Relaxed structures: P3121 GeO2(10-10) on Fm-3m ZrO2(110)

2 cells of GeO2(10-10) on 3 of ZrO2(110), with [1-210] along [001]; the film is strained by +3.1% and −4.6% in the plane and +1.5% along its normal. The learned potential PET-MAD placed the film on the substrate, for up to three pairs of terminations. DFT then relaxed up to 6 Å on each side of the interface, with the rest of the substrate held and the rest of the film rigid, and the same atoms of each slab alone.

The interface (30 Ge, 126 O and 33 Zr atoms), relaxed in r2SCAN+rVV10:
189
Lattice="0 5.0807 0 -10.7778 0 0 0 0 56" pbc="T T F"
O -8.981 1.227 7.28
O -5.389 1.227 7.28
O -1.796 1.227 7.28
O -8.982 3.863 7.28
O -5.389 3.863 7.28
O -1.797 3.863 7.28
Zr -7.184 5.079 7.544
Zr -3.592 5.079 7.544
Zr 0.001 5.079 7.544
Zr -8.98 2.539 8.934
Zr -5.387 2.539 8.934
Zr -1.795 2.539 8.934
O -7.184 1.272 9.117
O -3.592 1.272 9.117
O 0.001 1.272 9.117
O -10.776 3.796 9.116
O -7.184 3.796 9.116
O -3.591 3.796 9.116
O -8.981 1.271 10.91
O -5.388 1.271 10.91
O -1.796 1.271 10.91
O -8.981 3.819 10.911
O -5.389 3.819 10.911
O -1.796 3.819 10.911
Zr -7.186 0 10.984
Zr -3.593 0 10.984
Zr 0 0 10.984
O -7.185 1.27 12.699
O -3.593 1.27 12.699
O 0 1.27 12.699
Zr -8.982 2.54 12.699
Zr -5.389 2.54 12.699
Zr -1.796 2.54 12.699
O -7.185 3.811 12.699
O -3.593 3.811 12.699
O 0 3.811 12.699
Zr -7.185 0 14.495
Zr -3.593 0 14.495
Zr 0 0 14.495
O -8.982 1.27 14.495
O -5.389 1.27 14.495
O -1.796 1.27 14.495
O -8.982 3.811 14.495
O -5.389 3.811 14.495
O -1.796 3.811 14.495
O -7.185 1.27 16.292
O -3.593 1.27 16.292
O 0 1.27 16.292
Zr -8.982 2.54 16.292
Zr -5.389 2.54 16.292
Zr -1.796 2.54 16.292
O -7.185 3.811 16.292
O -3.593 3.811 16.292
O 0 3.811 16.292
Zr -7.185 0 18.088
Zr -3.593 0 18.088
Zr 0 0 18.088
O -8.982 1.27 18.088
O -5.389 1.27 18.088
O -1.796 1.27 18.088
O -8.982 3.811 18.088
O -5.389 3.811 18.088
O -1.796 3.811 18.088
O -7.185 1.27 19.884
O -3.593 1.27 19.884
O 0 1.27 19.884
Zr -8.982 2.54 19.884
Zr -5.389 2.54 19.884
Zr -1.796 2.54 19.884
O -7.185 3.811 19.884
O -3.593 3.811 19.884
O 0 3.811 19.884
O -1.79 1.109 21.571
Zr -7.193 5.077 21.627
Zr -3.556 0.005 21.703
O -9.036 1.174 21.686
O -5.335 1.203 21.669
O -8.834 3.691 21.695
O -5.533 3.731 21.694
Zr -0.043 5.065 21.692
O -1.806 3.696 21.765
O -7.168 1.279 23.32
O -3.5 1.415 23.393
O -0.087 1.422 23.413
Zr -8.985 2.406 23.448
Zr -5.366 2.448 23.427
O -10.533 3.973 23.525
Zr -1.802 2.641 23.641
O -3.855 3.956 23.554
O -7.238 3.725 23.986
O -8.958 1.059 25.1
O -5.348 1.224 25.099
O -1.827 4.026 25.065
Zr -0.114 0.179 25.227
Zr -3.503 0.148 25.294
Zr -7.072 0.161 25.342
O -1.799 1.406 25.286
O -5.123 3.895 26.041
O -10.177 3.545 26.143
O -7.688 4.815 27.167
O -3.088 0.095 27.273
O -0.332 1.079 27.443
O -6.26 1.87 27.575
Ge -10.558 2.804 27.648
Ge -5.13 3.211 27.665
Ge -1.697 0.18 28.282
O -3.627 2.647 28.379
Ge -6.805 0.465 28.481
O -9.084 2.746 28.575
O -0.985 3.682 28.573
O -5.624 4.341 28.899
O -2.148 0.838 29.836
O -7.616 0.819 29.976
Ge -3.43 2.03 30.001
Ge -8.885 2.009 30.131
O -10.361 1.159 30.454
O -4.952 1.312 30.472
O -3.034 3.193 31.244
O -8.501 3.195 31.339
O -0.423 3.933 31.826
O -5.828 3.965 31.817
Ge -0.026 0.525 32.009
Ge -5.401 0.557 31.981
Ge -7.182 3.082 32.479
Ge -1.793 3.082 32.479
O -6.715 1.424 32.719
O -1.327 1.424 32.719
O -9.409 0.705 33.045
O -4.02 0.705 33.045
O -7.635 3.73 34.028
O -2.246 3.73 34.028
Ge -8.989 4.767 34.39
Ge -3.599 4.767 34.39
O -10.346 3.728 34.752
O -4.957 3.728 34.752
O -8.548 0.692 35.734
O -3.159 0.692 35.734
O -5.879 1.435 36.066
O -0.49 1.435 36.066
Ge -5.399 3.087 36.31
Ge -0.01 3.087 36.31
Ge -7.182 0.542 36.81
Ge -1.793 0.542 36.81
O -6.715 3.965 37.05
O -1.327 3.965 37.05
O -9.409 3.245 37.376
O -4.02 3.245 37.376
O -7.635 1.19 38.359
O -2.246 1.19 38.359
Ge -8.989 2.227 38.721
Ge -3.599 2.227 38.721
O -10.346 1.188 39.083
O -4.957 1.188 39.083
O -8.548 3.232 40.066
O -3.159 3.232 40.066
O -5.879 3.975 40.397
O -0.49 3.975 40.397
Ge -5.399 0.547 40.641
Ge -0.01 0.547 40.641
Ge -7.182 3.082 41.141
Ge -1.793 3.082 41.141
O -6.715 1.424 41.381
O -1.327 1.424 41.381
O -9.409 0.705 41.707
O -4.02 0.705 41.707
O -7.634 3.722 42.696
O -2.245 3.722 42.696
Ge -8.958 4.795 43.058
Ge -3.569 4.795 43.058
O -10.334 3.808 43.491
O -4.945 3.808 43.491
O -8.504 0.788 44.347
O -3.115 0.788 44.347
O -5.824 1.525 44.97
O -0.435 1.525 44.97
Ge -5.391 3.212 45.059
Ge -0.002 3.212 45.059
Ge -7.226 0.647 45.524
Ge -1.837 0.647 45.524
O -6.719 4.082 45.759
O -1.33 4.082 45.759
O -9.381 3.295 46.117
O -3.992 3.295 46.117
O -7.8 1.199 47.073
O -2.411 1.199 47.073
Ge -9.203 2.15 47.439
Ge -3.814 2.15 47.439
O -10.19 1.97 48.708
O -4.801 1.97 48.708

The strained slab of P3121 GeO2(10-10) alone (30 Ge and 60 O atoms), relaxed in r2SCAN+rVV10:
90
Lattice="0 5.0807 0 -10.7778 0 0 0 0 35.84" pbc="T T F"
O -6.158 3.125 7.04
O -3.819 0.223 7.095
O -0.827 1.376 7.144
O -9.069 2.393 7.074
O -1.405 3.918 7.5
Ge -10.766 2.812 7.709
Ge -2.168 0.41 7.802
O -6.639 0.51 7.75
Ge -7.414 2.114 7.765
Ge -5.257 4.473 7.771
O -4.419 3.655 9.11
O -2.474 1.323 9.309
O -10.313 3.443 9.278
O -7.659 2.309 9.492
Ge -3.74 2.334 10.031
Ge -9.206 2.539 10.276
O -5.005 1.214 10.504
O -10.145 1.083 10.558
O -3.111 3.166 11.433
O -8.694 3.325 11.73
O -5.888 3.981 11.827
O -0.501 3.983 11.855
Ge -10.77 0.545 12.092
Ge -5.39 0.556 12.069
Ge -7.182 3.081 12.582
Ge -1.793 3.081 12.582
O -6.716 1.423 12.822
O -1.327 1.423 12.822
O -9.409 0.704 13.148
O -4.021 0.704 13.148
O -7.635 3.73 14.13
O -2.246 3.73 14.13
Ge -8.989 4.766 14.493
Ge -3.6 4.766 14.493
O -10.346 3.727 14.854
O -4.957 3.727 14.854
O -8.548 0.691 15.837
O -3.159 0.691 15.837
O -5.88 1.434 16.169
O -0.491 1.434 16.169
Ge -5.399 3.087 16.413
Ge -0.01 3.087 16.413
Ge -7.182 0.541 16.913
Ge -1.793 0.541 16.913
O -6.716 3.964 17.153
O -1.327 3.964 17.153
O -9.409 3.245 17.479
O -4.021 3.245 17.479
O -7.635 1.189 18.462
O -2.246 1.189 18.462
Ge -8.989 2.226 18.824
Ge -3.6 2.226 18.824
O -10.346 1.187 19.186
O -4.957 1.187 19.186
O -8.548 3.231 20.169
O -3.159 3.231 20.169
O -5.88 3.975 20.5
O -0.491 3.975 20.5
Ge -5.399 0.546 20.744
Ge -0.01 0.546 20.744
Ge -7.182 3.081 21.244
Ge -1.793 3.081 21.244
O -6.716 1.423 21.484
O -1.327 1.423 21.484
O -9.409 0.704 21.81
O -4.021 0.704 21.81
O -7.634 3.722 22.799
O -2.245 3.722 22.799
Ge -8.958 4.795 23.161
Ge -3.57 4.795 23.161
O -10.335 3.807 23.594
O -4.946 3.807 23.594
O -8.504 0.787 24.45
O -3.115 0.787 24.45
O -5.824 1.524 25.073
O -0.435 1.524 25.073
Ge -5.391 3.211 25.162
Ge -0.003 3.211 25.162
Ge -7.226 0.646 25.627
Ge -1.837 0.646 25.627
O -6.719 4.082 25.862
O -1.331 4.082 25.862
O -9.381 3.294 26.22
O -3.992 3.294 26.22
O -7.8 1.199 27.176
O -2.411 1.199 27.176
Ge -9.203 2.149 27.542
Ge -3.814 2.149 27.542
O -10.19 1.969 28.811
O -4.801 1.969 28.811

The interface (30 Ge, 126 O and 33 Zr atoms), relaxed in r2SCAN+rVV10:
189
Lattice="0 5.0807 0 -10.7778 0 0 0 0 53.76" pbc="T T F"
O -8.981 1.227 6.877
O -5.389 1.227 6.877
O -1.796 1.227 6.877
O -8.982 3.863 6.876
O -5.389 3.863 6.876
O -1.797 3.863 6.876
Zr -7.184 5.079 7.14
Zr -3.592 5.079 7.14
Zr 0.001 5.079 7.14
Zr -8.98 2.539 8.531
Zr -5.387 2.539 8.531
Zr -1.795 2.539 8.531
O -7.184 1.272 8.713
O -3.592 1.272 8.713
O 0.001 1.272 8.713
O -10.776 3.796 8.713
O -7.184 3.796 8.713
O -3.591 3.796 8.713
O -8.981 1.271 10.507
O -5.388 1.271 10.507
O -1.796 1.271 10.507
O -8.981 3.819 10.507
O -5.389 3.819 10.507
O -1.796 3.819 10.507
Zr -7.186 0 10.58
Zr -3.593 0 10.58
Zr 0 0 10.58
O -7.185 1.27 12.296
O -3.593 1.27 12.296
O 0 1.27 12.296
Zr -8.982 2.54 12.296
Zr -5.389 2.54 12.296
Zr -1.796 2.54 12.296
O -7.185 3.811 12.296
O -3.593 3.811 12.296
O 0 3.811 12.296
Zr -7.185 0 14.092
Zr -3.593 0 14.092
Zr 0 0 14.092
O -8.982 1.27 14.092
O -5.389 1.27 14.092
O -1.796 1.27 14.092
O -8.982 3.811 14.092
O -5.389 3.811 14.092
O -1.796 3.811 14.092
O -7.185 1.27 15.888
O -3.593 1.27 15.888
O 0 1.27 15.888
Zr -8.982 2.54 15.888
Zr -5.389 2.54 15.888
Zr -1.796 2.54 15.888
O -7.185 3.811 15.888
O -3.593 3.811 15.888
O 0 3.811 15.888
Zr -7.185 0 17.685
Zr -3.593 0 17.685
Zr 0 0 17.685
O -8.982 1.27 17.685
O -5.389 1.27 17.685
O -1.796 1.27 17.685
O -8.982 3.811 17.685
O -5.389 3.811 17.685
O -1.796 3.811 17.685
O -7.185 1.27 19.481
O -3.593 1.27 19.481
O 0 1.27 19.481
Zr -8.982 2.54 19.481
Zr -5.389 2.54 19.481
Zr -1.796 2.54 19.481
O -7.185 3.811 19.481
O -3.593 3.811 19.481
O 0 3.811 19.481
O -1.809 1.076 21.147
O -5.428 3.711 21.229
Zr -0.038 0.012 21.26
O -9.017 1.132 21.284
O -5.342 1.174 21.323
O -8.935 3.671 21.309
O -1.781 3.66 21.346
Zr -7.187 5.04 21.282
Zr -3.557 5.061 21.255
O -7.197 1.385 22.962
O -0.125 1.485 22.986
Zr -5.359 2.499 23.017
O -3.489 1.455 23.08
Zr -8.988 2.476 23.073
O -3.726 3.986 23.101
O -7.084 3.886 23.164
O -10.689 3.988 23.198
Zr -1.83 2.777 23.283
O -9.044 0.83 24.442
O -5.461 1.165 24.645
Zr -7.164 0.085 24.806
Zr -0.193 0.247 24.767
Zr -3.529 0.282 24.87
O -1.732 1.442 24.877
O -1.854 4.03 24.915
O -8.665 3.315 25.174
O -5.103 3.796 25.375
O -3.649 1.365 26.548
O -7.741 0.839 26.619
Ge -8.751 2.241 26.575
O -10.424 1.516 26.713
Ge -4.554 2.807 26.732
O -5.98 2.301 27.587
O -3.559 3.938 27.645
O -8.758 3.358 27.93
O -0.879 4.602 27.982
Ge -0.331 1.14 28.323
O -6.229 4.561 28.558
Ge -2.218 3.729 28.722
Ge -5.943 1.141 28.894
O -1.665 2.086 28.886
Ge -7.52 3.525 29.154
O -9.835 1.235 29.499
O -4.371 1.333 29.625
O -7.153 1.954 29.852
O -2.576 4.318 30.331
O -8.078 4.31 30.597
Ge -3.886 0.25 30.895
Ge -9.388 0.307 30.907
O -5.252 4.308 31.284
O -10.759 4.373 31.285
O -8.891 1.276 32.252
O -3.502 1.276 32.252
O -6.222 2.02 32.583
O -0.833 2.02 32.583
Ge -5.742 3.672 32.828
Ge -0.353 3.672 32.828
Ge -7.525 1.126 33.328
Ge -2.136 1.126 33.328
O -7.058 4.549 33.568
O -1.669 4.549 33.568
O -9.752 3.83 33.894
O -4.363 3.83 33.894
O -7.978 1.775 34.877
O -2.589 1.775 34.877
Ge -9.331 2.812 35.239
Ge -3.943 2.812 35.239
O -10.689 1.772 35.6
O -5.3 1.772 35.6
O -8.891 3.817 36.583
O -3.502 3.817 36.583
O -6.222 4.56 36.915
O -0.833 4.56 36.915
Ge -5.742 1.132 37.159
Ge -0.353 1.132 37.159
Ge -7.525 3.667 37.659
Ge -2.136 3.667 37.659
O -7.058 2.009 37.899
O -1.669 2.009 37.899
O -9.752 1.29 38.225
O -4.363 1.29 38.225
O -7.978 4.315 39.208
O -2.589 4.315 39.208
Ge -9.331 0.271 39.57
Ge -3.943 0.271 39.57
O -10.689 4.313 39.932
O -5.3 4.313 39.932
O -8.891 1.276 40.914
O -3.502 1.276 40.914
O -6.222 2.02 41.246
O -0.833 2.02 41.246
Ge -5.742 3.672 41.49
Ge -0.353 3.672 41.49
Ge -7.545 1.155 41.984
Ge -2.156 1.155 41.984
O -6.986 4.609 42.293
O -1.597 4.609 42.293
O -9.719 3.795 42.536
O -4.33 3.795 42.536
O -8.131 1.747 43.497
O -2.742 1.747 43.497
Ge -9.281 2.954 44.022
Ge -3.893 2.954 44.022
O -5.785 2.752 44.472
O -0.396 2.752 44.472
O -8.351 4.314 44.78
O -2.962 4.314 44.78
Ge -6.89 3.83 45.517
Ge -1.501 3.83 45.517
O -9.192 2.055 45.765
O -3.803 2.055 45.765
O -5.847 0.056 45.957
O -0.458 0.056 45.957
Ge -5.463 1.701 46.004
Ge -0.074 1.701 46.004
O -6.622 2.698 46.875
O -1.233 2.698 46.875

The strained slab of P3121 GeO2(10-10) alone (30 Ge and 60 O atoms), relaxed in r2SCAN+rVV10:
90
Lattice="0 5.0807 0 -10.7778 0 0 0 0 33.6" pbc="T T F"
O -7.976 0.939 6.902
O -2.58 0.905 6.929
O -10.687 1.58 6.878
O -5.282 1.583 6.863
Ge -6.512 0.862 7.846
Ge -3.834 1.736 7.794
Ge -9.229 1.754 7.788
Ge -1.117 0.841 7.876
O -8.791 3.402 8.124
O -3.393 3.383 8.133
O -6.158 4.31 8.298
O -0.759 4.288 8.327
Ge -7.376 3.441 9.184
Ge -1.986 3.421 9.203
O -9.612 1.013 9.341
O -4.229 1.007 9.347
O -6.84 1.788 9.336
O -1.453 1.768 9.364
O -2.5 4.141 10.691
O -7.885 4.153 10.678
Ge -9.248 0.176 10.806
Ge -3.859 0.171 10.81
O -10.644 4.275 11.151
O -5.259 4.273 11.151
O -8.881 1.254 12.129
O -3.492 1.254 12.129
O -6.213 1.997 12.46
O -0.824 1.997 12.46
Ge -5.732 3.65 12.704
Ge -0.343 3.65 12.704
Ge -7.515 1.104 13.204
Ge -2.126 1.104 13.204
O -7.049 4.527 13.445
O -1.66 4.527 13.445
O -9.743 3.808 13.77
O -4.354 3.808 13.77
O -7.968 1.752 14.753
O -2.579 1.752 14.753
Ge -9.322 2.789 15.116
Ge -3.933 2.789 15.116
O -10.679 1.75 15.477
O -5.29 1.75 15.477
O -8.881 3.794 16.46
O -3.492 3.794 16.46
O -6.213 4.537 16.791
O -0.824 4.537 16.791
Ge -5.732 1.109 17.035
Ge -0.343 1.109 17.035
Ge -7.515 3.644 17.536
Ge -2.126 3.644 17.536
O -7.049 1.986 17.776
O -1.66 1.986 17.776
O -9.743 1.267 18.102
O -4.354 1.267 18.102
O -7.968 4.293 19.084
O -2.579 4.293 19.084
Ge -9.322 0.249 19.447
Ge -3.933 0.249 19.447
O -10.679 4.29 19.808
O -5.29 4.29 19.808
O -8.881 1.254 20.791
O -3.492 1.254 20.791
O -6.213 1.997 21.122
O -0.824 1.997 21.122
Ge -5.732 3.65 21.367
Ge -0.343 3.65 21.367
Ge -7.535 1.133 21.861
Ge -2.147 1.133 21.861
O -6.977 4.587 22.169
O -1.588 4.587 22.169
O -9.71 3.773 22.412
O -4.321 3.773 22.412
O -8.121 1.725 23.374
O -2.732 1.725 23.374
Ge -9.272 2.932 23.898
Ge -3.883 2.932 23.898
O -5.776 2.73 24.348
O -0.387 2.73 24.348
O -8.341 4.292 24.657
O -2.952 4.292 24.657
Ge -6.88 3.807 25.394
Ge -1.491 3.807 25.394
O -9.183 2.033 25.642
O -3.794 2.033 25.642
O -5.838 0.033 25.834
O -0.449 0.033 25.834
Ge -5.454 1.679 25.881
Ge -0.065 1.679 25.881
O -6.612 2.675 26.752
O -1.223 2.675 26.752
